Relaxed structures: SrMg5Bi4

In SrMg5Bi4, every Mg atom was replaced by Zn, Cd or Hg. Each began in the structure of SrMg5Bi4, and the atoms and the lattice relaxed within its symmetry.

SrMg5Bi4 (P-3m1), relaxed in PBEsol (VASP):
{"group": "P-3m1", "cell": {"a": 4.723, "c": 15.238}, "sites": [["Bi", "2d", "1/3", "2/3", 0.3954], ["Bi", "2d", "1/3", "2/3", 0.8688], ["Mg", "1b", 0, 0, 0.5], ["Mg", "2d", "1/3", "2/3", 0.198], ["Mg", "2d", "1/3", "2/3", 0.6749], ["Sr", "1a", 0, 0, 0]]}

SrZn5Bi4 (P-3m1), unstable to distortion according to a learned potential, relaxed in PBEsol (VASP):
{"group": "P-3m1", "cell": {"a": 4.441, "c": 15.256}, "sites": [["Bi", "2d", "1/3", "2/3", 0.3986], ["Bi", "2d", "1/3", "2/3", 0.8598], ["Sr", "1a", 0, 0, 0], ["Zn", "1b", 0, 0, 0.5], ["Zn", "2d", "1/3", "2/3", 0.2113], ["Zn", "2d", "1/3", "2/3", 0.6789]]}

SrCd5Bi4 (P-3m1), relaxed in PBEsol (VASP):
{"group": "P-3m1", "cell": {"a": 4.712, "c": 15.6}, "sites": [["Bi", "2d", "1/3", "2/3", 0.3982], ["Bi", "2d", "1/3", "2/3", 0.8739], ["Cd", "1b", 0, 0, 0.5], ["Cd", "2d", "1/3", "2/3", 0.2014], ["Cd", "2d", "1/3", "2/3", 0.6829], ["Sr", "1a", 0, 0, 0]]}

SrHg5Bi4 (P-3m1), unstable to distortion according to a learned potential, relaxed in PBEsol (VASP):
{"group": "P-3m1", "cell": {"a": 4.737, "c": 15.631}, "sites": [["Bi", "2d", "1/3", "2/3", 0.4035], ["Bi", "2d", "1/3", "2/3", 0.8739], ["Hg", "1b", 0, 0, 0.5], ["Hg", "2d", "1/3", "2/3", 0.2022], ["Hg", "2d", "1/3", "2/3", 0.6798], ["Sr", "1a", 0, 0, 0]]}
